Relaxed structures: Pnma Ca2Sn(001) on P42/nmc ZrO2(001)

2 cells of Ca2Sn(001) on 6 of ZrO2(001), with [010] along [110]; the film is strained by +0.9% and −3.5% in the plane and +0.8% along its normal. The learned potential PET-MAD placed the film on the substrate, for up to three pairs of terminations. DFT then relaxed up to 6 Å on each side of the interface, with the rest of the substrate held and the rest of the film rigid, and the same atoms of each slab alone.

The interface (40 Ca, 84 O, 20 Sn and 42 Zr atoms), relaxed in r2SCAN+rVV10:
186
Lattice="3.5958 3.5958 0 -10.7875 10.7875 0 0 0 56" pbc="T T F"
O -1.817 3.603 7.157
O 1.779 3.603 7.157
O -5.412 7.199 7.157
O -1.817 7.199 7.157
O -9.008 10.795 7.157
O -5.412 10.795 7.157
Zr 1.781 1.804 8.104
Zr -1.815 5.4 8.104
Zr 1.781 5.4 8.104
Zr -5.41 8.995 8.104
Zr -1.815 8.995 8.104
Zr -5.41 12.591 8.104
O -0.016 1.808 9.042
O -3.612 5.404 9.042
O -0.016 5.404 9.042
O -7.208 9 9.042
O -3.612 9 9.042
O -7.208 12.596 9.042
O -1.815 3.605 9.774
O 1.781 3.605 9.774
O -5.41 7.201 9.774
O -1.815 7.201 9.774
O -9.006 10.796 9.774
O -5.41 10.796 9.774
Zr -0.019 3.597 10.744
Zr 3.577 3.597 10.744
Zr -3.615 7.193 10.744
Zr -0.019 7.193 10.744
Zr -7.211 10.789 10.744
Zr -3.615 10.789 10.744
O -0.006 1.799 11.749
O -3.602 5.395 11.749
O -0.007 5.395 11.749
O -7.198 8.991 11.749
O -3.602 8.991 11.749
O -7.198 12.587 11.749
O -1.8 3.596 12.354
O 1.796 3.596 12.354
O -5.395 7.192 12.354
O -1.799 7.192 12.354
O -8.991 10.788 12.354
O -5.395 10.788 12.354
Zr -1.798 1.798 13.364
Zr 1.798 1.798 13.364
Zr -5.394 5.394 13.364
Zr -1.798 5.394 13.364
Zr -8.99 8.99 13.364
Zr -5.394 8.99 13.364
O 0 1.798 14.405
O -3.596 5.394 14.405
O 0 5.394 14.405
O -7.192 8.99 14.405
O -3.596 8.99 14.405
O -7.192 12.585 14.405
O -1.798 3.596 14.923
O 1.798 3.596 14.923
O -5.394 7.192 14.923
O -1.798 7.192 14.923
O -8.99 10.787 14.923
O -5.394 10.787 14.923
Zr 0 0 15.964
Zr -3.596 3.596 15.964
Zr 0 3.596 15.964
Zr -7.192 7.192 15.964
Zr -3.596 7.192 15.964
Zr -7.192 10.787 15.964
O 0 1.798 17.005
O -3.596 5.394 17.005
O 0 5.394 17.005
O -7.192 8.99 17.005
O -3.596 8.99 17.005
O -7.192 12.585 17.005
O -1.798 3.596 17.524
O 1.798 3.596 17.524
O -5.394 7.192 17.524
O -1.798 7.192 17.524
O -8.99 10.787 17.524
O -5.394 10.787 17.524
Zr -1.798 1.798 18.565
Zr 1.798 1.798 18.565
Zr -5.394 5.394 18.565
Zr -1.798 5.394 18.565
Zr -8.99 8.99 18.565
Zr -5.394 8.99 18.565
O -7.221 12.312 19.506
O -0.026 1.851 19.628
O -3.596 5.468 19.611
O 0.035 5.495 19.571
O -7.207 8.95 19.561
O -3.566 8.991 19.576
O -1.757 7.23 20.148
O -9.125 10.705 20.123
O 1.829 3.604 20.178
O -1.757 3.825 20.214
O -5.371 7.24 20.248
O -5.411 10.647 20.219
Zr -7.281 10.738 21.117
Zr -3.59 3.767 21.194
Zr 0.043 3.879 21.212
Zr -3.514 7.24 21.183
Zr -3.592 10.763 21.161
Zr -0.021 0.263 21.253
O 0.58 5.644 22.041
O -7.695 8.904 22.014
O -7.306 12.644 22.037
O 0.095 2.075 22.224
O -3.529 8.999 22.163
O -3.738 5.504 22.278
O -9.114 10.895 22.744
O -1.81 7.176 22.809
O 2.022 3.83 23.016
O -1.441 3.988 22.951
O -5.824 10.571 22.994
O -5.748 7.372 23.161
Zr -5.635 12.557 23.475
Zr 1.861 1.927 23.668
Zr -2.002 9.035 23.772
Zr -1.64 2.149 23.869
Zr -1.925 5.563 24.087
Zr -5.707 9.031 24.323
O 0.086 6.136 24.499
O -7.769 8.939 24.77
O -7.239 12.644 24.83
O 0.304 1.79 24.888
O -3.653 8.681 24.851
O -3.889 5.601 24.967
Ca -0.191 7.351 26.399
Ca -5.619 12.542 26.657
Ca -3.775 7.282 26.809
Sn -0.936 4.332 26.877
Ca 1.179 2.012 27.036
Sn -6.05 9.463 27.309
Ca 1.422 5.481 28.69
Ca -3.597 10.638 28.755
Sn -1.483 8.463 29.025
Sn -7.155 14.058 29.029
Ca -2.017 5.369 29.843
Ca -7.407 10.742 29.795
Ca -4.62 8.024 30.911
Ca 0.739 2.605 30.964
Sn 1.107 5.85 31.765
Sn -4.287 11.244 31.765
Ca -1.156 8.118 32.108
Ca -6.55 13.511 32.108
Ca -1.178 4.538 33.478
Ca -6.572 9.932 33.478
Sn -3.441 6.806 33.824
Sn -8.835 12.2 33.824
Ca 2.309 4.644 34.61
Ca -3.085 10.038 34.61
Ca -0.384 7.34 35.782
Ca -5.778 12.734 35.782
Sn -0.739 4.105 36.563
Sn -6.133 9.499 36.563
Ca 1.521 1.841 36.91
Ca -3.873 7.235 36.91
Ca 1.543 5.42 38.285
Ca -3.85 10.814 38.285
Sn -1.588 8.546 38.624
Sn -6.982 13.94 38.624
Ca -1.946 5.311 39.412
Ca -7.34 10.705 39.412
Ca 0.75 2.615 40.585
Ca -4.644 8.009 40.585
Sn 1.107 5.85 41.369
Sn -4.287 11.244 41.369
Ca -1.156 8.118 41.712
Ca -6.55 13.511 41.712
Ca -1.178 4.538 43.083
Ca -6.572 9.932 43.083
Sn -3.441 6.806 43.429
Sn -8.835 12.2 43.429
Ca 2.328 4.627 44.253
Ca -3.066 10.021 44.253
Ca -0.366 7.324 45.369
Ca -5.76 12.718 45.369
Sn -0.747 4.109 46.209
Sn -6.141 9.502 46.209
Ca 1.468 1.89 46.509
Ca -3.926 7.284 46.509
Ca 1.655 5.297 47.971
Ca -3.738 10.691 47.971
Sn -1.517 8.47 48.124
Sn -6.911 13.864 48.124
Ca -2.165 5.526 48.794
Ca -7.559 10.919 48.794

The strained slab of Pnma Ca2Sn(001) alone (40 Ca and 20 Sn atoms), relaxed in r2SCAN+rVV10:
60
Lattice="3.5958 3.5958 0 -10.7875 10.7875 0 0 0 35.84" pbc="T T F"
Ca -0.137 7.132 6.735
Ca -5.531 12.526 6.735
Sn -0.79 4.19 7.369
Sn -6.184 9.584 7.369
Ca 1.439 1.96 7.574
Ca -3.955 7.354 7.574
Ca 1.607 5.389 9.028
Ca -3.787 10.782 9.028
Sn -1.561 8.556 9.304
Sn -6.955 13.95 9.304
Ca -1.944 5.344 10.148
Ca -7.338 10.738 10.148
Ca 0.746 2.654 11.306
Ca -4.647 8.047 11.306
Sn 1.118 5.874 12.091
Sn -4.275 11.268 12.091
Ca -1.144 8.142 12.434
Ca -6.538 13.536 12.434
Ca -1.166 4.562 13.805
Ca -6.56 9.956 13.805
Sn -3.429 6.83 14.151
Sn -8.823 12.224 14.151
Ca 2.321 4.668 14.937
Ca -3.073 10.062 14.937
Ca -0.372 7.364 16.109
Ca -5.766 12.758 16.109
Sn -0.727 4.129 16.89
Sn -6.121 9.523 16.89
Ca 1.533 1.865 17.237
Ca -3.861 7.259 17.237
Ca 1.555 5.444 18.612
Ca -3.839 10.838 18.612
Sn -1.576 8.57 18.951
Sn -6.97 13.964 18.951
Ca -1.934 5.335 19.738
Ca -7.328 10.729 19.738
Ca 0.761 2.639 20.912
Ca -4.632 8.033 20.912
Sn 1.118 5.874 21.696
Sn -4.275 11.268 21.696
Ca -1.144 8.142 22.039
Ca -6.538 13.536 22.039
Ca -1.166 4.562 23.41
Ca -6.56 9.956 23.41
Sn -3.429 6.83 23.756
Sn -8.823 12.224 23.756
Ca 2.34 4.651 24.58
Ca -3.054 10.045 24.58
Ca -0.354 7.348 25.696
Ca -5.748 12.742 25.696
Sn -0.736 4.133 26.535
Sn -6.129 9.527 26.535
Ca 1.48 1.914 26.836
Ca -3.914 7.308 26.836
Ca 1.667 5.321 28.297
Ca -3.727 10.715 28.297
Sn -1.505 8.494 28.451
Sn -6.899 13.888 28.451
Ca -2.153 5.55 29.121
Ca -7.547 10.944 29.121
